Relaxed crystal structures

Ca2Al3Si (P-6m2), relaxed in r2SCAN:
{"group": "P-6m2", "cell": {"a": 4.297, "c": 8.958}, "sites": [["Ca", "2g", 0, 0, 0.2452], ["Al", "1c", "1/3", "2/3", 0], ["Al", "1e", "2/3", "1/3", 0], ["Al", "1d", "1/3", "2/3", 0.5], ["Si", "1f", "2/3", "1/3", 0.5]]}

CaAl (P21/m), relaxed in r2SCAN:
{"group": "P2_1/m", "cell": {"a": 7.772, "b": 4.576, "c": 6.368, "beta": 107.66}, "sites": [["Ca", "2e", 0.8269, 0.25, 0.3065], ["Ca", "2e", 0.3258, 0.25, 0.3073], ["Al", "2e", -0.0103, 0.25, 0.8762], ["Al", "2e", 0.4483, 0.25, 0.8764]]}
